Relaxed structures from a DFT study of these cases:
- Ti on Si's site in RuSi (Pm-3m)
- Ti on Ru's site in RuSi (Pm-3m)

They can include metastable forms and reference structures, such as a clean host or a free molecule. Learned potentials proposed many of the starting structures, and made any amorphous part.

A periodic cell (Ru108Si107Ti), relaxed in r2SCAN:
216
Lattice="8.7415 8.7415 8.7415 -8.7415 8.7415 -8.7415 -8.7415 -8.7415 8.7415" pbc="T T T"
Si -7.285 7.302 -7.285
Ru -5.801 8.715 -5.801
Si -7.285 7.278 -4.364
Si -4.36 7.274 -4.36
Si -4.364 10.198 -4.364
Ru -8.741 2.913 -2.914
Ru -5.828 2.913 -2.914
Ru -8.741 5.825 -2.912
Ru -5.828 5.825 -2.912
Ru -2.914 5.828 -2.914
Ru -5.828 8.742 -2.911
Ru -2.912 8.742 -2.912
Ru -2.912 11.655 -2.912
Si -10.197 1.457 -1.456
Si -7.285 1.457 -1.457
Si -4.372 1.457 -1.456
Si -10.197 4.369 -1.455
Si -7.285 4.369 -1.455
Si -4.372 4.369 -1.455
Si -1.467 4.381 -1.467
Si -7.285 7.285 -1.455
Si -4.372 7.286 -1.455
Si -1.455 7.286 -1.455
Si -4.371 10.198 -1.455
Si -1.455 10.198 -1.455
Si -1.455 13.111 -1.455
Ru -11.652 0 0
Ru -8.74 0 0
Ru -5.829 0 0
Ru -2.917 0 0
Ru -11.652 2.914 0
Ru -8.74 2.914 0
Ru -5.829 2.914 0
Ru -2.917 2.914 0
Ru -0.026 2.94 -0.026
Ru -8.741 5.828 0.001
Ru -5.828 5.828 0.001
Ru -2.916 5.83 0
Ru 0 5.831 0
Ru -5.828 8.742 0.002
Ru -2.914 8.742 0.001
Ru 0 8.743 0
Ru -2.914 11.655 0.001
Ru 0 11.654 0
Ru 0 14.566 0
Si -10.197 -1.456 1.457
Si -7.285 -1.457 1.457
Si -4.372 -1.456 1.457
Si -13.13 1.457 1.457
Si -10.199 1.457 1.457
Si -7.285 1.457 1.457
Si -4.37 1.457 1.457
Si -1.439 1.457 1.457
Ti 1.457 1.457 1.457
Si -10.197 4.37 1.457
Si -7.285 4.371 1.457
Si -4.372 4.37 1.457
Si -1.464 4.378 1.457
Si 1.457 4.353 1.457
Si -7.285 7.285 1.457
Si -4.373 7.287 1.457
Si -1.456 7.286 1.457
Si 1.457 7.284 1.457
Si -4.371 10.198 1.457
Si -1.457 10.198 1.457
Si 1.457 10.198 1.457
Si -1.456 13.111 1.457
Si 1.457 13.113 1.457
Ru -8.741 -2.914 2.913
Ru -5.828 -2.914 2.913
Ru -11.652 0 2.914
Ru -8.74 0 2.914
Ru -5.829 0 2.914
Ru -2.917 0 2.914
Ru -0.026 -0.026 2.94
Ru -11.652 2.914 2.914
Ru -8.74 2.914 2.914
Ru -5.829 2.914 2.914
Ru -2.917 2.914 2.914
Ru -0.026 2.94 2.94
Ru 2.94 2.94 2.94
Ru -8.741 5.828 2.913
Ru -5.828 5.828 2.913
Ru -2.916 5.83 2.914
Ru 0 5.831 2.914
Ru 2.914 5.831 2.914
Ru -5.828 8.742 2.912
Ru -2.914 8.742 2.913
Ru 0 8.743 2.914
Ru 2.914 8.743 2.914
Ru -2.914 11.655 2.913
Ru 0 11.654 2.914
Ru 2.914 11.654 2.914
Ru 0 14.566 2.914
Ru 2.914 14.566 2.914
Si -10.197 -1.455 4.369
Si -7.285 -1.455 4.369
Si -4.372 -1.455 4.369
Si -1.467 -1.467 4.381
Si -10.197 1.457 4.37
Si -7.285 1.457 4.371
Si -4.372 1.457 4.37
Si -1.464 1.457 4.378
Si 1.457 1.457 4.353
Si -10.197 4.369 4.369
Si -7.285 4.369 4.369
Si -4.372 4.369 4.369
Si -1.467 4.381 4.381
Si 1.457 4.378 4.378
Si 4.381 4.381 4.381
Si -7.285 7.285 4.369
Si -4.372 7.286 4.369
Si -1.455 7.286 4.369
Si 1.457 7.286 4.37
Si 4.369 7.286 4.369
Si -4.371 10.198 4.369
Si -1.455 10.198 4.369
Si 1.457 10.198 4.371
Si 4.369 10.198 4.369
Si -1.455 13.111 4.369
Si 1.457 13.111 4.37
Si 4.369 13.111 4.369
Ru -8.741 -2.912 5.825
Ru -5.828 -2.912 5.825
Ru -2.914 -2.914 5.828
Ru -8.741 0.001 5.828
Ru -5.828 0.001 5.828
Ru -2.916 0 5.83
Ru 0 0 5.831
Ru -8.741 2.913 5.828
Ru -5.828 2.913 5.828
Ru -2.916 2.914 5.83
Ru 0 2.914 5.831
Ru 2.914 2.914 5.831
Ru -8.741 5.825 5.825
Ru -5.828 5.825 5.825
Ru -2.914 5.828 5.828
Ru 0 5.83 5.83
Ru 2.914 5.83 5.83
Ru 5.828 5.828 5.828
Ru -5.828 8.742 5.824
Ru -2.912 8.742 5.825
Ru 0.001 8.742 5.828
Ru 2.913 8.742 5.828
Ru 5.825 8.742 5.825
Ru -2.912 11.655 5.825
Ru 5.825 11.655 5.825
Si -7.285 -7.285 7.302
Si -7.285 -4.364 7.278
Si -4.36 -4.36 7.274
Si -7.285 -1.455 7.285
Si -4.372 -1.455 7.286
Si -1.455 -1.455 7.286
Si -7.285 1.457 7.285
Si -4.373 1.457 7.287
Si -1.456 1.457 7.286
Si 1.457 1.457 7.284
Si -7.285 4.369 7.285
Si -4.372 4.369 7.286
Si -1.455 4.369 7.286
Si 1.457 4.37 7.286
Si 4.369 4.369 7.286
Si -7.285 7.278 7.278
Si -4.36 7.274 7.274
Si -1.455 7.286 7.286
Si 1.457 7.287 7.287
Si 4.369 7.286 7.286
Si 7.274 7.274 7.274
Si -4.364 10.198 7.278
Si 7.278 10.198 7.278
Ru -5.801 -5.801 8.715
Ru -5.828 -2.911 8.742
Ru -2.912 -2.912 8.742
Ru -5.828 0.002 8.742
Ru -2.914 0.001 8.742
Ru 0 0 8.743
Ru -5.828 2.912 8.742
Ru -2.914 2.913 8.742
Ru 0 2.914 8.743
Ru 2.914 2.914 8.743
Ru -5.828 5.824 8.742
Ru -2.912 5.825 8.742
Ru 0.001 5.828 8.742
Ru 2.913 5.828 8.742
Ru 5.825 5.825 8.742
Ru -5.801 8.715 8.715
Ru 8.715 8.715 8.715
Si -4.364 -4.364 10.198
Si -4.371 -1.455 10.198
Si -1.455 -1.455 10.198
Si -4.371 1.457 10.198
Si -1.457 1.457 10.198
Si 1.457 1.457 10.198
Si -4.371 4.369 10.198
Si -1.455 4.369 10.198
Si 1.457 4.371 10.198
Si 4.369 4.369 10.198
Si -4.364 7.278 10.198
Si 7.278 7.278 10.198
Ru -2.912 -2.912 11.655
Ru -2.914 0.001 11.655
Ru 0 0 11.654
Ru -2.914 2.913 11.655
Ru 0 2.914 11.654
Ru 2.914 2.914 11.654
Ru -2.912 5.825 11.655
Ru 5.825 5.825 11.655
Si -1.455 -1.455 13.111
Si -1.456 1.457 13.111
Si 1.457 1.457 13.113
Si -1.455 4.369 13.111
Si 1.457 4.37 13.111
Si 4.369 4.369 13.111
Ru 0 0 14.566
Ru 0 2.914 14.566
Ru 2.914 2.914 14.566

A periodic cell (Ru107Si108Ti, net moment 2.2 μB), relaxed in r2SCAN:
216
Lattice="8.7415 8.7415 8.7415 -8.7415 8.7415 -8.7415 -8.7415 -8.7415 8.7415" pbc="T T T"
Si -7.263 7.263 -7.263
Ru -8.741 5.814 -5.814
Ru -5.828 5.828 -5.828
Ru -5.814 8.741 -5.814
Si -10.198 4.368 -4.368
Si -7.285 4.368 -4.368
Si -4.371 4.371 -4.371
Si -7.29 7.29 -4.368
Si -4.368 7.285 -4.368
Si -4.368 10.198 -4.368
Ru -11.655 2.913 -2.913
Ru -8.741 2.913 -2.913
Ru -5.828 2.913 -2.913
Ru -2.913 2.913 -2.913
Ru -8.741 5.826 -2.909
Ru -5.828 5.828 -2.914
Ru -2.913 5.828 -2.913
Ru -5.826 8.741 -2.909
Ru -2.913 8.741 -2.913
Ru -2.913 11.655 -2.913
Si -13.109 1.452 -1.452
Si -10.197 1.457 -1.457
Si -7.286 1.457 -1.457
Si -4.374 1.452 -1.452
Si -1.479 1.479 -1.479
Si -10.198 4.371 -1.457
Si -7.285 4.371 -1.457
Si -4.374 4.374 -1.457
Si -1.452 4.374 -1.452
Si -7.285 7.285 -1.455
Si -4.371 7.285 -1.457
Si -1.457 7.286 -1.457
Si -4.371 10.198 -1.457
Si -1.457 10.197 -1.457
Si -1.452 13.109 -1.452
Ru -14.535 0 0
Ru -11.635 0 0
Ru -8.741 0 0
Ru -5.848 0 0
Ru -2.948 0 0
Ti 0 0 0
Ru -11.65 2.915 0
Ru -8.741 2.914 0
Ru -5.833 2.915 0
Ru -2.928 2.928 0
Ru 0 2.948 0
Ru -8.741 5.827 0
Ru -5.829 5.829 0
Ru -2.915 5.833 0
Ru 0 5.848 0
Ru -5.827 8.741 0
Ru -2.914 8.741 0
Ru 0 8.741 0
Ru 0 11.635 0
Ru -2.915 11.65 0
Ru 0 14.535 0
Si -13.109 -1.452 1.452
Si -10.197 -1.457 1.457
Si -7.286 -1.457 1.457
Si -4.374 -1.452 1.452
Si -1.479 -1.479 1.479
Si -13.109 1.452 1.452
Si -10.197 1.457 1.457
Si -7.286 1.457 1.457
Si -4.374 1.452 1.452
Si -1.479 1.479 1.479
Si 1.479 1.479 1.479
Si -10.198 4.371 1.457
Si -7.285 4.371 1.457
Si -4.374 4.374 1.457
Si -1.452 4.374 1.452
Si 1.452 4.374 1.452
Si -7.285 7.285 1.455
Si -4.371 7.285 1.457
Si -1.457 7.286 1.457
Si 1.457 7.286 1.457
Si -4.371 10.198 1.457
Si -1.457 10.197 1.457
Si 1.457 10.197 1.457
Si -1.452 13.109 1.452
Si 1.452 13.109 1.452
Ru -11.655 -2.913 2.913
Ru -8.741 -2.913 2.913
Ru -5.828 -2.913 2.913
Ru -2.913 -2.913 2.913
Ru -11.65 0 2.915
Ru -8.741 0 2.914
Ru -5.833 0 2.915
Ru -2.928 0 2.928
Ru 0 0 2.948
Ru -11.655 2.913 2.913
Ru -8.741 2.913 2.913
Ru -5.828 2.913 2.913
Ru -2.913 2.913 2.913
Ru 0 2.928 2.928
Ru 2.913 2.913 2.913
Ru -8.741 5.826 2.909
Ru -5.828 5.828 2.914
Ru -2.913 5.828 2.913
Ru 0 5.833 2.915
Ru 2.913 5.828 2.913
Ru -5.826 8.741 2.909
Ru -2.913 8.741 2.913
Ru 0 8.741 2.914
Ru 2.913 8.741 2.913
Ru -2.913 11.655 2.913
Ru 0 11.65 2.915
Ru 2.913 11.655 2.913
Si -10.198 -4.368 4.368
Si -7.285 -4.368 4.368
Si -4.371 -4.371 4.371
Si -10.198 -1.457 4.371
Si -7.285 -1.457 4.371
Si -4.374 -1.457 4.374
Si -1.452 -1.452 4.374
Si -10.198 1.457 4.371
Si -7.285 1.457 4.371
Si -4.374 1.457 4.374
Si -1.452 1.452 4.374
Si 1.452 1.452 4.374
Si -10.198 4.368 4.368
Si -7.285 4.368 4.368
Si -4.371 4.371 4.371
Si -1.457 4.374 4.374
Si 1.457 4.374 4.374
Si 4.371 4.371 4.371
Si -7.29 7.29 4.368
Si -4.368 7.285 4.368
Si -1.457 7.285 4.371
Si 1.457 7.285 4.371
Si 4.368 7.285 4.368
Si -4.368 10.198 4.368
Si -1.457 10.198 4.371
Si 1.457 10.198 4.371
Si 4.368 10.198 4.368
Ru -8.741 -5.814 5.814
Ru -5.828 -5.828 5.828
Ru -8.741 -2.909 5.826
Ru -5.828 -2.914 5.828
Ru -2.913 -2.913 5.828
Ru -8.741 0 5.827
Ru -5.829 0 5.829
Ru -2.915 0 5.833
Ru 0 0 5.848
Ru -8.741 2.909 5.826
Ru -5.828 2.914 5.828
Ru -2.913 2.913 5.828
Ru 0 2.915 5.833
Ru 2.913 2.913 5.828
Ru -8.741 5.814 5.814
Ru -5.828 5.828 5.828
Ru -2.914 5.828 5.828
Ru 0 5.829 5.829
Ru 2.914 5.828 5.828
Ru 5.828 5.828 5.828
Ru -5.814 8.741 5.814
Ru -2.909 8.741 5.826
Ru 0 8.741 5.827
Ru 2.909 8.741 5.826
Ru 5.814 8.741 5.814
Si -7.263 -7.263 7.263
Si -7.29 -4.368 7.29
Si -4.368 -4.368 7.285
Si -7.285 -1.455 7.285
Si -4.371 -1.457 7.285
Si -1.457 -1.457 7.286
Si -7.285 1.455 7.285
Si -4.371 1.457 7.285
Si -1.457 1.457 7.286
Si 1.457 1.457 7.286
Si -7.29 4.368 7.29
Si -4.368 4.368 7.285
Si -1.457 4.371 7.285
Si 1.457 4.371 7.285
Si 4.368 4.368 7.285
Si -7.263 7.263 7.263
Si -4.368 7.29 7.29
Si -1.455 7.285 7.285
Si 1.455 7.285 7.285
Si 4.368 7.29 7.29
Si 7.263 7.263 7.263
Ru -5.814 -5.814 8.741
Ru -5.826 -2.909 8.741
Ru -2.913 -2.913 8.741
Ru -5.827 0 8.741
Ru -2.914 0 8.741
Ru 0 0 8.741
Ru -5.826 2.909 8.741
Ru -2.913 2.913 8.741
Ru 0 2.914 8.741
Ru 2.913 2.913 8.741
Ru -5.814 5.814 8.741
Ru -2.909 5.826 8.741
Ru 0 5.827 8.741
Ru 2.909 5.826 8.741
Ru 5.814 5.814 8.741
Si -4.368 -4.368 10.198
Si -4.371 -1.457 10.198
Si -1.457 -1.457 10.197
Si -4.371 1.457 10.198
Si -1.457 1.457 10.197
Si 1.457 1.457 10.197
Si -4.368 4.368 10.198
Si -1.457 4.371 10.198
Si 1.457 4.371 10.198
Si 4.368 4.368 10.198
Ru 0 0 11.635
Ru -2.913 -2.913 11.655
Ru -2.915 0 11.65
Ru -2.913 2.913 11.655
Ru 0 2.915 11.65
Ru 2.913 2.913 11.655
Si -1.452 -1.452 13.109
Si -1.452 1.452 13.109
Si 1.452 1.452 13.109
Ru 0 0 14.535
